Relaxed structures: amorphous Hf54Si24Al11Ti11 oxide

A learned potential made each cell by melting and quenching, and DFT then relaxed it at 0 K.

A cell of the glass, with its volume free (Al4Hf18O66Si8Ti4), relaxed in r2SCAN+rVV10:
100
Lattice="10.7589 0 0 0 10.7589 0 0 0 10.7589" pbc="T T T"
O 3.329 1.976 0.266
Hf 9.17 10.28 0.344
O 0.73 3.116 0.376
Hf 4.397 8.403 0.377
O 6.04 1.951 0.533
O 7.249 10.274 0.591
Hf 4.779 3.426 0.727
Si 1.196 9.352 0.705
O 1.778 0.066 0.934
O 9.483 1.383 1.137
O 10.522 5.503 1.101
O 4.77 10.405 1.189
Si 6.237 0.527 1.296
O 2.312 8.278 1.334
O 10.499 9.248 1.391
Si 0.623 4.204 1.532
Hf 6.534 6.207 1.573
O 2.22 4.52 1.764
O 8.179 7.387 1.781
Hf 3.265 0.816 2
O 7.905 4.933 2.14
O 4.708 5.107 2.072
O 5.055 7.84 2.268
Ti 9.288 6.132 2.374
O 4.152 2.598 2.547
O 6.605 0.814 2.814
Al 9.704 2.032 2.768
O 10.659 3.539 2.835
Si 3.273 5.044 2.842
Al 1.674 7.864 3.058
O 0.119 7.084 3.217
O 2.786 6.495 3.368
O 1.953 1.511 3.483
O 1.765 9.61 3.539
O 10.295 0.623 3.842
Si 5.328 7.981 3.872
O 4.176 0.347 4.024
Si 1.093 0.252 4.113
O 8.631 2.458 4.093
O 6.273 6.692 4.145
O 3.235 4.337 4.332
O 6.206 9.277 4.29
Al 5.981 0.381 4.369
O 8.942 5.843 4.407
Hf 3.628 2.27 4.659
O 9.136 8.694 4.749
O 4.04 8.01 4.855
O 6.906 4.178 5.244
Hf 10.271 7.204 5.183
Hf 9.094 4.039 5.35
O 1.543 7.657 5.288
O 7.487 0.155 5.416
O 5.557 1.957 5.444
Al 7.636 9.148 5.407
O 1.527 0.157 5.648
Ti 9.106 1.113 5.563
Hf 2.964 6.161 5.555
O 10.497 2.589 5.889
Hf 2.719 9.343 5.888
Hf 6.698 6.059 6.083
O 0.05 5.23 6.18
O 4.775 5.642 6.233
Si 6.544 2.959 6.293
O 2.82 2.453 6.39
O 8.061 2.404 6.587
O 7.232 7.993 6.701
O 9.758 10.713 6.766
O 4.275 10.027 6.875
Hf 1.16 3.396 7.028
O 8.347 5.129 7.089
O 2.526 4.931 7.154
O 10.01 7.726 7.231
O 3.276 7.329 7.354
O 1.594 9.191 7.565
O 6.014 3.607 7.689
Hf 10.119 5.909 8.201
O 6.113 6.235 8.246
Hf 10.445 9.544 8.193
Hf 4.157 5.594 8.307
Si 4.664 10.223 8.422
O 10.617 3.973 8.527
O 4.471 1.051 8.719
O 1.449 2.073 8.656
O 6.114 9.602 8.738
O 1.09 6.577 8.941
Ti 2.269 7.894 8.862
Hf 7.209 7.952 8.91
Hf 7.329 4.502 9.072
Ti 3.176 2.183 9.241
O 8.493 6.19 9.391
O 8.88 8.94 9.447
O 10.091 0.4 9.502
O 3.902 3.897 9.507
O 3.668 9.419 9.491
O 8.439 3.079 9.714
Hf 10.268 2.378 9.845
O 3.649 6.874 9.891
O 0.981 9.01 9.899
O 6.182 4.808 10.735
O 6.155 7.581 10.678

A cell of the glass, with its volume free (Al4Hf19O66Si8Ti3), relaxed in r2SCAN+rVV10:
100
Lattice="10.8101 0 0 0 10.8101 0 0 0 10.8101" pbc="T T T"
Hf 3.452 4.084 0.219
Si 0.831 2.11 0.402
O 7.437 2.623 0.473
O 5.821 8.73 0.585
O 4.454 2.21 0.674
O 1.604 3.492 0.665
Hf 7.806 9.435 0.728
O 9.724 10.022 0.847
Hf 2.427 7.606 0.974
O 1.222 9.284 0.994
O 6.752 0.339 1.331
O 8.761 5.842 1.492
O 0.745 1.386 1.879
O 3.779 8.847 2
O 3.964 4.24 2.159
Si 5.522 8.386 2.204
Hf 7.452 1.994 2.4
O 7.318 8.422 2.464
Hf 0.22 10.293 2.474
Ti 4.069 2.269 2.587
O 2.318 6.534 2.586
O 5.225 6.831 2.581
O 3.522 0.554 2.79
Si 8.727 5.012 2.845
O 9.157 1.019 2.905
O 7.602 3.88 2.917
O 10.149 4.273 3.115
O 5.642 2.06 3.315
Si 3.597 9.834 3.375
Hf 0.021 2.485 3.521
O 2.209 2.948 3.593
Hf 3.886 5.811 3.59
O 5.313 9.405 3.553
O 1.903 9.572 3.612
O 9.739 9.344 3.73
O 8.333 5.97 4.152
O 0.411 0.584 4.312
Hf 8.272 8.075 4.286
O 5.253 4.797 4.729
O 9.18 2.236 4.924
Hf 9.209 0.231 5.096
O 7.561 9.82 5.083
O 3.69 9.892 5.116
Si 2.188 2.97 5.216
O 3.505 6.966 5.272
O 6.573 7.466 5.386
O 0.605 2.896 5.522
O 2.804 1.518 5.627
Hf 1.736 10.406 5.557
Hf 6.764 5.442 5.652
Hf 5.585 9.274 5.786
O 2.932 4.174 5.922
O 9.645 7.766 5.938
O 0.064 5.229 6.116
O 7.337 3.411 6.198
Hf 9.575 3.647 6.321
O 5.501 0.534 6.392
O 10.639 10.379 6.446
O 1.663 8.52 6.525
Si 9.942 6.375 6.709
Si 2.985 7.54 6.685
Al 3.931 1.111 6.927
O 8.566 5.51 6.926
O 8.056 0.741 6.951
Ti 6.623 2.01 7.071
O 4.226 8.423 7.324
O 4.658 2.605 7.507
O 5.784 5.355 7.522
O 2.649 0.063 7.56
Ti 10.657 8.871 7.561
O 6.446 9.215 7.64
Hf 3.815 4.48 7.667
O 2.66 6.328 7.771
O 9.63 2.879 8.054
O 10.711 6.919 8.069
Al 7.77 10.218 8.092
O 9.112 9.197 8.255
O 6.98 2.232 8.874
O 2.398 4.046 8.99
Si 6.147 5.503 9.15
O 0.676 9.395 9.17
Hf 1.181 5.742 9.334
Hf 5.232 8.844 9.301
O 4.553 0.102 9.509
O 5.858 7.006 9.515
Hf 2.484 10.384 9.483
O 4.994 4.46 9.658
O 7.64 5.16 9.725
Hf 8.78 3.295 9.769
O 7.158 10.373 9.763
O 10.125 4.971 9.909
O 3.324 8.618 10.023
O 1.713 1.159 10.273
Hf 6.01 1.268 10.478
O 2.829 5.956 10.649
Al 8.967 6.159 10.625
O 8.929 7.917 10.561
O 0.645 7.144 10.703
Al 10.626 8.756 10.663
O 10.114 2.284 10.764

A cell of the glass, with its volume free (Al4Hf18O66Si8Ti4), relaxed in r2SCAN+rVV10:
100
Lattice="10.7681 0 0 0 10.7681 0 0 0 10.7681" pbc="T T T"
O 6.147 10.704 0.084
O 9.112 1.052 0.202
Hf 7.081 4.255 0.157
Hf 7.744 7.907 0.364
Ti 4.796 9.581 0.414
O 1.315 0.445 1.155
O 6.659 2.353 1.179
Hf 3.807 4.376 1.152
O 3.849 2.315 1.321
Hf 10.715 9.564 1.31
O 2.576 6.178 1.43
O 6.127 8.468 1.506
O 5.674 5.055 1.616
Ti 3.016 0.677 1.81
Hf 8.245 1.337 1.883
O 8.86 7.426 1.985
O 0.82 7.888 1.957
O 3.992 9.932 1.984
O 7.965 4.312 2.192
O 8.793 10.124 2.183
O 0.183 5.318 2.466
Si 1.325 6.43 2.474
O 9.865 2.302 2.589
Si 5.78 8.297 3.136
O 0.176 10.441 3.197
O 1.809 3.14 3.292
O 3.956 4.495 3.329
O 4.389 7.572 3.346
Hf 6.211 4.249 3.438
Hf 9.567 4.257 3.388
Si 8.514 7.296 3.545
O 2.665 0.878 3.559
O 6.912 7.208 3.625
Hf 0.671 1.625 3.874
O 5.503 2.397 3.909
O 5.988 9.693 3.924
O 7.96 0.852 4.014
O 2.043 6.467 3.955
Ti 9.291 10.309 4.056
Al 3.941 6.154 4.184
Hf 3.432 2.681 4.391
O 9.215 6.14 4.457
O 9.004 8.57 4.488
O 10.312 3.091 4.848
O 7.814 3.881 4.767
O 5.488 5.461 4.922
Hf 6.14 0.59 4.985
O 10.401 0.299 5.469
O 4.241 0.885 5.539
Si 1.725 6.473 5.63
O 1.81 2.106 5.774
O 3.358 6.397 5.925
O 1.147 5.042 6.009
O 0.692 7.632 5.959
O 6.959 1.994 6.395
O 3.909 3.387 6.406
Si 7.701 3.47 6.359
Hf 9.429 7.396 6.424
Hf 0.312 3.377 6.621
O 7.407 7.785 6.613
Hf 4.909 5.064 6.819
O 6.539 10.325 6.825
Hf 3.397 1.451 7.213
O 9.074 3.344 7.204
O 6.717 4.456 7.154
Ti 0.199 10.69 7.21
O 9.785 9.142 7.45
Si 6.587 8.81 7.526
O 0.064 1.686 7.742
O 2.046 10.705 7.737
O 9.485 6.085 7.786
O 4.992 8.501 7.779
Al 6.795 1.12 7.953
O 8.392 0.508 8.358
O 5.04 1.208 8.376
O 4.765 6.02 8.53
O 0.551 4.207 8.6
O 2.522 7.337 8.592
Si 4.134 7.48 8.716
O 2.588 2.352 8.894
O 7.359 8.862 9.013
Al 9.019 9.726 9.008
O 10.595 10.652 9.192
Hf 9.353 2.08 9.315
Al 9.968 5.312 9.254
O 7.095 2.362 9.37
Si 1.554 3.411 9.617
Hf 1.621 0.452 9.817
O 9.018 4.019 10.053
O 0.098 6.433 10.227
O 0.596 2.283 10.299
O 5.093 3.822 10.345
O 4.221 8.026 10.28
Hf 5.281 1.779 10.409
O 7.476 6.157 10.434
O 3.619 0.277 10.499
O 2.379 4.464 10.461
Hf 1.795 7.256 10.452
O 1.408 9.198 10.535
O 9.353 8.969 10.6

A cell of the glass, with its volume free (Al4Hf18O66Si8Ti4), relaxed in r2SCAN+rVV10:
100
Lattice="10.7411 0 0 0 10.7411 0 0 0 10.7411" pbc="T T T"
O 10.314 6.94 0.067
Hf 3.298 8.08 0.08
O 10.196 9.452 0.124
O 4.832 2.027 0.61
O 8.082 7.985 1.016
O 9.595 3.494 1.082
Si 4.695 3.586 1.105
O 3.602 9.792 1.147
Hf 8.257 10.066 1.114
O 1.211 5.129 1.234
O 4.611 7.173 1.206
O 2.267 1.347 1.357
O 6.709 0.569 1.533
O 9.721 0.775 1.524
O 1.758 7.66 1.615
Ti 0.072 8.366 1.675
Hf 1.33 3.128 1.891
O 3.354 3.725 2.018
O 5.831 4.053 2.128
O 8.101 5.497 2.252
Si 9.091 4.213 2.445
O 9.168 9.305 2.743
O 0.848 9.796 2.679
Hf 2.693 10.643 2.728
O 6.436 8.97 2.784
Hf 1.19 5.986 3.023
O 10.301 7.184 2.997
Hf 4.682 7.725 3.053
O 10.485 4.575 3.178
Hf 8.095 7.453 3.228
O 0.389 2.024 3.303
Hf 6.28 0.142 3.527
Hf 10.15 0.274 3.493
O 4.395 0.78 3.5
O 8.209 3.254 3.472
O 3.236 6.174 3.515
Al 3.544 4.442 3.666
O 6.168 6.588 3.768
O 8.191 0.618 3.903
Hf 6.723 4.679 3.924
O 3.479 9.12 3.891
O 1.921 3.904 4.013
O 2.029 0.626 4.653
O 4.856 4.047 4.674
O 8.529 5.755 4.661
O 7.931 8.291 5.027
O 6.27 1.578 5.166
Hf 8.274 2.145 5.306
Hf 0.951 2.387 5.292
O 5.707 9.682 5.26
O 10.104 1.068 5.424
Hf 3.834 10.715 5.438
O 9.874 3.554 5.686
Si 9.547 5.195 5.777
O 0.346 5.807 5.802
O 7.007 3.855 5.901
Al 5.365 2.945 5.984
Si 6.807 8.735 6.069
O 3.9 1.839 6.23
O 1.958 3.882 6.729
O 3.392 9.384 6.774
O 6.018 7.541 6.888
O 2.397 6.673 7.039
Si 1.378 5.415 7.07
O 7.516 9.694 7.141
O 1.439 1.393 7.214
O 8.9 5.422 7.23
O 7.903 2.062 7.372
Al 2.993 2.623 7.549
O 4.647 3.641 7.637
O 0.94 9.399 7.934
Ti 2.74 8.267 7.959
Si 0.731 0.272 8.179
Hf 8.08 3.997 8.267
Hf 7.697 0.393 8.366
Si 5.773 7.04 8.418
O 9.875 0.472 8.51
O 0.691 5.275 8.529
O 6.14 5.403 8.534
O 9.23 7.899 8.724
O 4.244 7.302 8.924
O 3.306 2.137 9.144
Si 5.283 4.075 9.081
O 9.633 3.162 9.174
O 5.929 0.432 9.337
O 3.311 9.616 9.41
O 6.757 7.726 9.481
Ti 0.017 8.367 9.451
O 6.541 3.105 9.561
O 1.727 7.602 9.58
O 1.225 0.573 9.737
O 8.549 5.275 9.917
Ti 8.347 7.062 10.166
O 8.179 0.888 10.326
Hf 10.63 4.81 10.283
Hf 3.285 0.675 10.359
Hf 10.201 1.609 10.404
O 4.476 4.439 10.437
O 0.932 3.02 10.646
Al 6.404 1.473 10.689

A cell of the glass, with its volume free (Al2Hf19O67Si9Ti4), relaxed in r2SCAN+rVV10:
101
Lattice="10.8083 0 0 0 10.8083 0 0 0 10.8083" pbc="T T T"
Ti 0.061 4.737 0.029
Hf 2.538 2.67 0.443
O 4.674 10.382 0.425
O 1.322 5.975 0.541
O 10.472 10.303 0.52
O 7.931 9.344 0.584
Hf 5.526 1.341 1.097
Hf 3.626 8.89 1.245
O 0.737 3.28 1.289
Hf 7.845 4.199 1.371
O 3.208 4.311 1.412
O 5.763 8.157 1.479
O 9.623 5.191 1.645
O 1.739 9.065 1.606
O 6.355 5.637 1.673
Si 2.437 5.682 1.688
O 3.542 1.541 1.859
O 3.634 6.841 1.864
O 6.529 2.781 2.248
O 9.12 2.379 2.3
O 6.599 0.15 2.457
Hf 7.393 9.047 2.613
Hf 0.286 9.948 2.608
Al 8.091 1.055 2.808
O 1.027 0.92 2.924
O 9.064 10.342 2.917
O 8.654 7.495 2.972
Hf 0.136 2.792 3.07
O 1.684 5.787 3.078
Hf 5.276 6.637 3.051
Ti 9.234 5.824 3.424
O 7.849 4.696 3.47
O 3.628 9.943 3.475
Hf 2.995 1.238 3.744
O 5.94 8.383 3.909
O 1.979 3.07 4.073
O 10.455 4.462 4.135
O 5.3 4.962 4.103
Hf 6.414 3.342 4.443
O 0.721 9.352 4.437
O 7.811 1.512 4.49
O 4.643 2.137 4.548
O 4.034 7.064 4.755
Hf 1.48 5.086 4.884
Ti 4.262 8.94 4.865
O 10.56 1.821 5.406
O 1.105 6.941 5.411
O 9.079 6.224 5.458
O 8.212 8.849 5.648
O 2.341 0.908 5.701
Si 8.885 1.909 5.663
O 8.42 3.448 5.736
Si 1.156 8.502 5.746
O 5.263 10.006 5.897
Hf 4.905 5.763 6.148
O 3.016 4.738 6.183
O 6.677 6.665 6.168
Si 8.126 7.329 6.247
O 5.604 3.802 6.263
O 2.7 8.872 6.277
Si 1.02 1.445 6.527
Hf 3.842 2.646 6.476
Al 9.366 4.757 6.451
O 0.29 4.67 6.661
O 8.663 0.96 6.893
O 0.055 8.813 6.93
O 1.79 2.695 7.214
Hf 8.946 9.855 7.216
O 4.987 1.335 7.378
Si 5.457 10.618 7.363
O 0.393 0.531 7.71
O 4.4 6.849 7.688
O 8.833 7.578 7.722
O 8.52 4.763 7.939
O 6.937 10.237 7.983
Hf 1.735 4.685 8.081
O 1.772 6.748 8.219
O 3.831 3.711 8.268
Hf 3.237 8.206 8.405
O 4.561 9.841 8.498
Hf 10.7 7.51 8.715
O 6.524 3.454 9.073
O 10.681 5.501 9.186
O 1.405 9.101 9.236
O 9.498 9.807 9.168
Si 7.931 4.28 9.308
Si 4.965 3.746 9.432
Ti 0.665 10.715 9.542
O 6.667 7.959 9.551
O 1.507 3.759 9.831
O 4.721 5.2 10.042
Hf 6.233 9.827 9.958
O 1.823 0.962 10.275
O 3.912 7.935 10.305
O 8.97 3.574 10.405
O 7.47 5.431 10.38
O 6.815 0.862 10.536
O 4.508 2.591 10.505
O 9.981 7.758 10.574
Hf 5.825 6.671 10.708
Si 9.383 9.24 10.718

A cell of the glass, with its volume free (Al4Hf18O66Si8Ti4), relaxed in r2SCAN+rVV10:
100
Lattice="10.8485 0 0 0 10.8485 0 0 0 10.8485" pbc="T T T"
O 8.583 3.425 0.004
Hf 1.579 3.288 0.149
O 2.422 5.472 0.082
O 9.934 6.292 0.131
O 3.534 10.067 0.156
O 5.785 3.499 0.722
O 1.775 8.02 0.656
Si 5.816 5.086 0.751
O 6.064 8.31 0.75
O 7.206 5.872 1.171
O 6.306 0.218 1.273
Si 10.422 0.442 1.328
O 10.42 2.091 1.25
O 4.164 1.389 1.357
Si 9.032 2.983 1.522
Hf 7.646 9.639 1.624
O 4.708 5.705 1.844
O 0.958 10.478 1.764
Hf 2.714 6.612 1.882
Hf 4.471 10.162 1.949
O 1.935 3.564 2.031
Hf 9.315 6.234 2.074
O 7.905 2.132 2.211
O 3.937 8.145 2.195
O 9.244 10.657 2.194
Hf 5.921 2.134 2.264
O 9.47 4.301 2.331
O 0.681 6.259 2.377
Hf 5.894 7.284 2.535
O 8.056 7.827 2.679
O 6.114 9.323 3.006
O 1.033 1.467 3.536
Si 1.9 2.82 3.493
O 5.973 3.598 3.549
O 3.271 10.559 3.542
Al 1.519 10.658 3.499
O 3.44 2.554 3.931
O 6.962 5.967 3.891
O 5.632 0.697 4.048
O 2.84 6.382 3.974
O 9.667 6.495 4.071
Hf 0.678 5.694 4.38
O 1.277 3.865 4.536
O 0.788 9.448 4.496
Al 8.146 7.251 4.592
O 5.132 7.792 4.568
Si 6.205 4.71 4.654
Hf 5.992 9.748 4.995
Si 4.037 6.697 5.093
O 7.855 8.987 5.086
Hf 3.979 1.198 5.207
O 4.786 5.281 5.204
O 1.248 7.061 5.708
Si 0.715 8.617 5.845
O 2.177 0.814 6.029
O 6.892 4.023 5.956
O 10.567 5.077 6.197
O 7.78 6.644 6.191
O 10.036 8.237 6.274
O 4.42 10.054 6.257
O 4.978 2.223 6.571
O 3.612 7.234 6.573
O 6.994 10.837 6.554
Hf 8.761 9.762 6.836
O 10.464 10.783 7.005
Si 5.987 3.373 7.141
O 1.718 8.94 7.089
Hf 9.179 6.453 7.423
Al 1.961 6.822 7.359
Ti 1.21 0.685 7.463
Ti 0.44 4.247 7.661
O 2.247 5.002 7.666
O 0.831 2.45 7.807
Hf 3.743 9.054 7.85
O 5.134 4.466 7.955
O 7.031 2.581 8.132
O 9.4 4.403 8.141
Ti 6.821 0.798 8.223
O 0.332 6.498 8.213
O 8.605 8.38 8.321
O 5.493 8.432 8.605
O 2.515 10.654 8.764
O 8.36 10.786 8.761
O 2.795 7.229 8.937
O 5.259 0.493 9.054
Hf 3.734 5.128 9.121
O 7.996 6.083 9.188
O 0.224 8.702 9.61
Al 9.433 9.511 9.635
O 0.322 4.385 9.844
Hf 6.781 7.614 9.837
O 3.326 3.245 9.889
Ti 9.194 4.794 9.896
Hf 0.907 6.766 10.146
O 5.375 5.892 10.212
Hf 3.795 1.186 10.258
Hf 1.522 9.906 10.647
O 10.339 10.775 10.623
O 1.779 1.317 10.671
O 8.326 8.794 10.785
